Relaxed structures from a DFT study of CH3N adsorbed on Co/Si-terminated CoSi(100)

They can include metastable forms and reference structures, such as a clean host or a free molecule. Learned potentials proposed many of the starting structures, and made any amorphous part.

A slab (CCo48H3NSi48), relaxed in rev-vdW-DF2 with the first 48 atoms held:
101
Lattice="12.4992 0 0 -3.1248 9.3744 0 0 0 22.5" pbc="T T F"
Co 0 2.219 6
Co 6.25 2.219 6
Co 3.125 5.344 6
Co 9.374 5.344 6
Co 0 8.469 6
Co 6.25 8.469 6
Si 0.983 0 6.055
Si 7.232 0 6.055
Si 4.107 3.125 6.055
Si 10.357 3.125 6.055
Si 0.983 6.25 6.055
Si 7.232 6.25 6.055
Si 4.687 0.58 6.874
Si 10.937 0.58 6.874
Co 2.468 1.562 6.929
Co 8.718 1.562 6.929
Si 1.562 3.704 6.874
Si 7.812 3.704 6.874
Co -0.657 4.687 6.929
Co 5.593 4.687 6.929
Si -1.562 6.829 6.874
Si 4.687 6.829 6.874
Co 2.468 7.812 6.929
Co 8.718 7.812 6.929
Co 4.687 2.468 8.21
Co 10.937 2.468 8.21
Co 1.562 5.593 8.21
Co 7.812 5.593 8.21
Co -1.562 8.718 8.21
Co 4.687 8.718 8.21
Si 0.58 1.562 8.264
Si 6.829 1.562 8.264
Si 3.704 4.687 8.264
Si 9.954 4.687 8.264
Si 0.58 7.812 8.264
Si 6.829 7.812 8.264
Co 5.344 0 9.139
Co 11.594 0 9.139
Si 3.125 0.983 9.084
Si 9.374 0.983 9.084
Co 2.219 3.125 9.139
Co 8.469 3.125 9.139
Si 0 4.107 9.084
Si 6.25 4.107 9.084
Co -0.906 6.25 9.139
Co 5.344 6.25 9.139
Si 3.125 7.232 9.084
Si 9.374 7.232 9.084
Co 0.01 2.221 10.419
Co 6.257 2.206 10.424
Co 3.137 5.343 10.424
Co 9.397 5.364 10.418
Co 0.01 8.467 10.422
Co 6.266 8.481 10.402
Si 4.107 3.117 10.492
Si 10.358 3.133 10.477
Si 0.987 6.254 10.493
Si 7.233 6.275 10.496
Si -2.153 9.369 10.504
Si 4.117 9.362 10.519
Si 4.697 0.564 11.303
Si 10.918 0.578 11.32
Co 2.485 1.53 11.31
Co 8.726 1.546 11.313
Si 1.57 3.7 11.298
Si 7.806 3.69 11.284
Co -0.643 4.67 11.302
Co 5.599 4.657 11.301
Si -1.546 6.835 11.294
Si 4.709 6.829 11.296
Co 2.501 7.785 11.312
Co 8.693 7.817 11.398
Co 4.737 2.477 12.614
Co 10.982 2.526 12.586
Co 1.605 5.618 12.61
Co 7.855 5.569 12.561
Co -1.527 8.736 12.62
Co 4.812 8.717 12.666
Si 0.612 1.585 12.791
Si 3.727 4.658 12.834
Si 9.984 4.687 12.838
Si 0.608 7.801 12.835
Si 6.873 1.536 12.854
Si 6.934 7.737 13.103
Co 2.212 3.07 13.408
Co 8.448 3.106 13.404
Co -0.906 6.209 13.413
Co 5.328 6.173 13.381
Co 2.228 9.316 13.404
Co 11.559 0.151 13.497
Si 3.227 0.936 13.468
Si 9.438 1.032 13.498
Si 0.094 4.081 13.465
Si 6.333 4.067 13.461
Si 3.236 7.195 13.469
Si 9.51 7.162 13.518
N 8.174 7.865 14.504
C 7.931 7.871 15.945
H 7.034 8.467 16.171
H 7.774 6.841 16.307
H 8.787 8.308 16.483

A slab (CCo48H3NSi48), relaxed in rev-vdW-DF2 with the first 48 atoms held:
101
Lattice="12.4992 0 0 -3.1248 9.3744 0 0 0 22.5" pbc="T T F"
Co 0 2.219 6
Co 6.25 2.219 6
Co 3.125 5.344 6
Co 9.374 5.344 6
Co 0 8.469 6
Co 6.25 8.469 6
Si 0.983 0 6.055
Si 7.232 0 6.055
Si 4.107 3.125 6.055
Si 10.357 3.125 6.055
Si 0.983 6.25 6.055
Si 7.232 6.25 6.055
Si 4.687 0.58 6.874
Si 10.937 0.58 6.874
Co 2.468 1.562 6.929
Co 8.718 1.562 6.929
Si 1.562 3.704 6.874
Si 7.812 3.704 6.874
Co -0.657 4.687 6.929
Co 5.593 4.687 6.929
Si -1.562 6.829 6.874
Si 4.687 6.829 6.874
Co 2.468 7.812 6.929
Co 8.718 7.812 6.929
Co 4.687 2.468 8.21
Co 10.937 2.468 8.21
Co 1.562 5.593 8.21
Co 7.812 5.593 8.21
Co -1.562 8.718 8.21
Co 4.687 8.718 8.21
Si 0.58 1.562 8.264
Si 6.829 1.562 8.264
Si 3.704 4.687 8.264
Si 9.954 4.687 8.264
Si 0.58 7.812 8.264
Si 6.829 7.812 8.264
Co 5.344 0 9.139
Co 11.594 0 9.139
Si 3.125 0.983 9.084
Si 9.374 0.983 9.084
Co 2.219 3.125 9.139
Co 8.469 3.125 9.139
Si 0 4.107 9.084
Si 6.25 4.107 9.084
Co -0.906 6.25 9.139
Co 5.344 6.25 9.139
Si 3.125 7.232 9.084
Si 9.374 7.232 9.084
Co 0.005 2.219 10.422
Co 6.263 2.21 10.417
Co 3.142 5.35 10.431
Co 9.395 5.346 10.426
Co 0.013 8.458 10.427
Co 6.23 8.461 10.445
Si 4.107 3.128 10.468
Si 10.359 3.128 10.494
Si 0.986 6.251 10.498
Si 7.234 6.252 10.491
Si -2.146 9.373 10.49
Si 4.097 9.356 10.53
Si 4.668 0.578 11.275
Si 10.933 0.573 11.301
Co 2.47 1.544 11.293
Co 8.732 1.524 11.324
Si 1.564 3.697 11.304
Si 7.834 3.707 11.286
Co 5.623 4.649 11.282
Co -0.632 4.67 11.313
Si -1.553 6.826 11.305
Si 4.699 6.845 11.305
Co 8.73 7.79 11.307
Co 2.486 7.79 11.378
Co 4.724 2.489 12.578
Co 10.981 2.494 12.611
Co 1.602 5.607 12.627
Co 7.883 5.62 12.602
Co -1.511 8.754 12.611
Si 0.605 1.554 12.842
Si 6.853 1.662 12.761
Si 3.767 4.599 12.814
Si 10.007 4.685 12.846
Si 0.61 7.837 12.828
Si 6.864 7.802 12.839
Co 4.65 8.75 12.793
Co 5.396 6.158 13.348
Co 5.327 0.135 13.44
Co 2.195 3.078 13.421
Co 8.48 3.092 13.401
Co -0.902 6.22 13.409
Co 8.455 9.331 13.4
Si 3.188 0.983 13.481
Si 9.477 0.963 13.496
Si 0.079 4.077 13.483
Si 6.372 4.076 13.467
Si 3.248 6.9 13.472
Si 9.48 7.211 13.476
N 3.369 8.386 14.377
C 3.804 8.623 15.751
H 7.187 0.31 15.891
H 4.688 8.011 15.996
H 2.99 8.364 16.449

A slab (CCo48H3NSi48), relaxed in rev-vdW-DF2 with the first 48 atoms held:
101
Lattice="12.4992 0 0 -3.1248 9.3744 0 0 0 22.5" pbc="T T F"
Co 0 2.219 6
Co 6.25 2.219 6
Co 3.125 5.344 6
Co 9.374 5.344 6
Co 0 8.469 6
Co 6.25 8.469 6
Si 0.983 0 6.055
Si 7.232 0 6.055
Si 4.107 3.125 6.055
Si 10.357 3.125 6.055
Si 0.983 6.25 6.055
Si 7.232 6.25 6.055
Si 4.687 0.58 6.874
Si 10.937 0.58 6.874
Co 2.468 1.562 6.929
Co 8.718 1.562 6.929
Si 1.562 3.704 6.874
Si 7.812 3.704 6.874
Co -0.657 4.687 6.929
Co 5.593 4.687 6.929
Si -1.562 6.829 6.874
Si 4.687 6.829 6.874
Co 2.468 7.812 6.929
Co 8.718 7.812 6.929
Co 4.687 2.468 8.21
Co 10.937 2.468 8.21
Co 1.562 5.593 8.21
Co 7.812 5.593 8.21
Co -1.562 8.718 8.21
Co 4.687 8.718 8.21
Si 0.58 1.562 8.264
Si 6.829 1.562 8.264
Si 3.704 4.687 8.264
Si 9.954 4.687 8.264
Si 0.58 7.812 8.264
Si 6.829 7.812 8.264
Co 5.344 0 9.139
Co 11.594 0 9.139
Si 3.125 0.983 9.084
Si 9.374 0.983 9.084
Co 2.219 3.125 9.139
Co 8.469 3.125 9.139
Si 0 4.107 9.084
Si 6.25 4.107 9.084
Co -0.906 6.25 9.139
Co 5.344 6.25 9.139
Si 3.125 7.232 9.084
Si 9.374 7.232 9.084
Co 0.011 2.216 10.426
Co 6.271 2.217 10.429
Co 3.13 5.334 10.416
Co 9.384 5.343 10.425
Co 0.015 8.471 10.416
Si 7.236 0.011 10.479
Si 4.113 3.121 10.486
Si 10.36 3.124 10.487
Si 0.981 6.248 10.486
Si 7.237 6.248 10.488
Co 6.278 8.478 10.459
Si -2.139 9.373 10.487
Si 4.703 0.57 11.302
Si 10.963 0.574 11.344
Co 2.495 1.539 11.302
Co 8.746 1.544 11.338
Si 1.567 3.697 11.296
Si 7.814 3.714 11.305
Co -0.642 4.664 11.303
Co 5.615 4.66 11.292
Si -1.553 6.821 11.296
Si 4.677 6.801 11.295
Co 2.465 7.78 11.298
Co 8.729 7.789 11.326
Co 4.685 8.712 12.542
Co 4.738 2.494 12.605
Co 11.007 2.523 12.617
Co 1.606 5.614 12.601
Co 7.857 5.65 12.634
Co -1.49 8.733 12.588
Si 0.641 1.563 12.803
Si 3.721 4.665 12.811
Si 9.99 4.698 12.842
Si 0.629 7.8 12.844
Si 6.864 1.561 12.855
Si 6.825 7.76 12.855
Co 2.22 3.074 13.401
Co 8.43 3.161 13.443
Co -0.888 6.203 13.395
Co 5.295 6.164 13.402
Co 2.227 9.33 13.403
Co 8.622 9.334 13.437
Si 3.236 0.947 13.465
Si 9.443 1.186 13.524
Si 0.106 4.081 13.473
Si 6.321 4.087 13.472
Si 3.206 7.2 13.486
Si 9.518 7.188 13.485
N 6.862 9.022 14.253
C 6.701 8.638 15.666
H 7.23 7.692 15.854
H 5.634 8.504 15.908
H 10.249 0.042 16.319

A slab (CCo48H3NSi48), relaxed in rev-vdW-DF2 with the first 48 atoms held:
101
Lattice="12.4992 0 0 -3.1248 9.3744 0 0 0 22.5" pbc="T T F"
Co 0 2.219 6
Co 6.25 2.219 6
Co 3.125 5.344 6
Co 9.374 5.344 6
Co 0 8.469 6
Co 6.25 8.469 6
Si 0.983 0 6.055
Si 7.232 0 6.055
Si 4.107 3.125 6.055
Si 10.357 3.125 6.055
Si 0.983 6.25 6.055
Si 7.232 6.25 6.055
Si 4.687 0.58 6.874
Si 10.937 0.58 6.874
Co 2.468 1.562 6.929
Co 8.718 1.562 6.929
Si 1.562 3.704 6.874
Si 7.812 3.704 6.874
Co -0.657 4.687 6.929
Co 5.593 4.687 6.929
Si -1.562 6.829 6.874
Si 4.687 6.829 6.874
Co 2.468 7.812 6.929
Co 8.718 7.812 6.929
Co 4.687 2.468 8.21
Co 10.937 2.468 8.21
Co 1.562 5.593 8.21
Co 7.812 5.593 8.21
Co -1.562 8.718 8.21
Co 4.687 8.718 8.21
Si 0.58 1.562 8.264
Si 6.829 1.562 8.264
Si 3.704 4.687 8.264
Si 9.954 4.687 8.264
Si 0.58 7.812 8.264
Si 6.829 7.812 8.264
Co 5.344 0 9.139
Co 11.594 0 9.139
Si 3.125 0.983 9.084
Si 9.374 0.983 9.084
Co 2.219 3.125 9.139
Co 8.469 3.125 9.139
Si 0 4.107 9.084
Si 6.25 4.107 9.084
Co -0.906 6.25 9.139
Co 5.344 6.25 9.139
Si 3.125 7.232 9.084
Si 9.374 7.232 9.084
Co 0.01 2.216 10.426
Co 6.271 2.217 10.429
Co 3.13 5.334 10.416
Co 9.384 5.342 10.425
Co 0.014 8.471 10.416
Si 7.236 0.011 10.479
Si 4.112 3.121 10.486
Si 10.36 3.124 10.487
Si 0.981 6.248 10.486
Si 7.237 6.248 10.487
Co 6.277 8.478 10.459
Si -2.139 9.373 10.487
Si 4.703 0.57 11.302
Si 10.963 0.574 11.344
Co 2.494 1.539 11.302
Co 8.746 1.544 11.338
Si 1.567 3.697 11.296
Si 7.814 3.714 11.304
Co -0.642 4.664 11.303
Co 5.615 4.66 11.292
Si -1.554 6.821 11.296
Si 4.676 6.801 11.295
Co 2.465 7.78 11.298
Co 8.729 7.789 11.326
Co 4.685 8.711 12.542
Co 4.738 2.493 12.605
Co 11.007 2.523 12.617
Co 1.605 5.614 12.601
Co 7.857 5.649 12.634
Co -1.49 8.733 12.588
Si 0.641 1.563 12.803
Si 3.721 4.665 12.81
Si 9.99 4.698 12.842
Si 0.628 7.8 12.844
Si 6.864 1.561 12.855
Si 6.825 7.759 12.854
Co 2.22 3.074 13.401
Co 8.43 3.161 13.443
Co -0.888 6.203 13.395
Co 5.295 6.164 13.402
Co 2.227 9.33 13.403
Co 8.621 9.335 13.437
Si 3.236 0.947 13.465
Si 9.443 1.185 13.524
Si 0.106 4.081 13.473
Si 6.321 4.087 13.472
Si 3.206 7.2 13.486
Si 9.518 7.188 13.485
N 6.86 9.021 14.252
C 6.698 8.636 15.665
H 7.236 7.694 15.854
H 5.632 8.493 15.903
H 10.238 0.043 16.319

A slab (CCo48H3NSi48), relaxed in rev-vdW-DF2 with the first 48 atoms held:
101
Lattice="12.4992 0 0 -3.1248 9.3744 0 0 0 22.5" pbc="T T F"
Co 0 2.219 6
Co 6.25 2.219 6
Co 3.125 5.344 6
Co 9.374 5.344 6
Co 0 8.469 6
Co 6.25 8.469 6
Si 0.983 0 6.055
Si 7.232 0 6.055
Si 4.107 3.125 6.055
Si 10.357 3.125 6.055
Si 0.983 6.25 6.055
Si 7.232 6.25 6.055
Si 4.687 0.58 6.874
Si 10.937 0.58 6.874
Co 2.468 1.562 6.929
Co 8.718 1.562 6.929
Si 1.562 3.704 6.874
Si 7.812 3.704 6.874
Co -0.657 4.687 6.929
Co 5.593 4.687 6.929
Si -1.562 6.829 6.874
Si 4.687 6.829 6.874
Co 2.468 7.812 6.929
Co 8.718 7.812 6.929
Co 4.687 2.468 8.21
Co 10.937 2.468 8.21
Co 1.562 5.593 8.21
Co 7.812 5.593 8.21
Co -1.562 8.718 8.21
Co 4.687 8.718 8.21
Si 0.58 1.562 8.264
Si 6.829 1.562 8.264
Si 3.704 4.687 8.264
Si 9.954 4.687 8.264
Si 0.58 7.812 8.264
Si 6.829 7.812 8.264
Co 5.344 0 9.139
Co 11.594 0 9.139
Si 3.125 0.983 9.084
Si 9.374 0.983 9.084
Co 2.219 3.125 9.139
Co 8.469 3.125 9.139
Si 0 4.107 9.084
Si 6.25 4.107 9.084
Co -0.906 6.25 9.139
Co 5.344 6.25 9.139
Si 3.125 7.232 9.084
Si 9.374 7.232 9.084
Co 0.014 2.216 10.431
Co 6.246 2.213 10.434
Co 3.135 5.333 10.426
Co 9.382 5.348 10.422
Co 0.009 8.477 10.418
Co 6.266 8.461 10.422
Si 0.985 0.009 10.506
Si 4.102 3.102 10.535
Si 10.357 3.134 10.482
Si 0.982 6.259 10.488
Si 7.23 6.251 10.496
Si 4.108 9.37 10.484
Si 4.685 0.56 11.317
Si 10.936 0.572 11.303
Co 8.744 1.539 11.289
Co 2.495 1.55 11.346
Si 1.551 3.726 11.279
Si 7.816 3.701 11.3
Co 5.603 4.636 11.336
Co -0.652 4.684 11.295
Si -1.56 6.836 11.3
Si 4.695 6.809 11.302
Co 2.488 7.786 11.296
Co 8.742 7.796 11.312
Co 10.953 2.51 12.6
Co 1.605 5.645 12.611
Co 7.853 5.618 12.608
Co 4.746 8.733 12.59
Co -1.513 8.754 12.648
Si 6.928 1.547 12.779
Si 0.542 1.604 12.827
Co 4.722 2.4 12.75
Si 3.732 4.68 12.849
Si 9.983 4.694 12.844
Si 0.632 7.819 12.834
Si 6.864 7.8 12.845
Co 8.466 3.084 13.409
Co 2.128 3.168 13.379
Co -0.926 6.235 13.409
Co 5.344 6.193 13.403
Co 2.318 9.316 13.419
Co 8.448 9.336 13.411
Si 9.464 0.957 13.48
Si 0.047 4.127 13.466
Si 6.354 4.067 13.497
Si 3.23 7.197 13.48
Si 9.455 7.207 13.477
Si 2.871 1.028 13.584
N 4.407 1.116 14.421
C 4.681 1.596 15.774
H 5.748 1.845 15.881
H 4.084 2.496 16.002
H 4.431 0.809 16.503
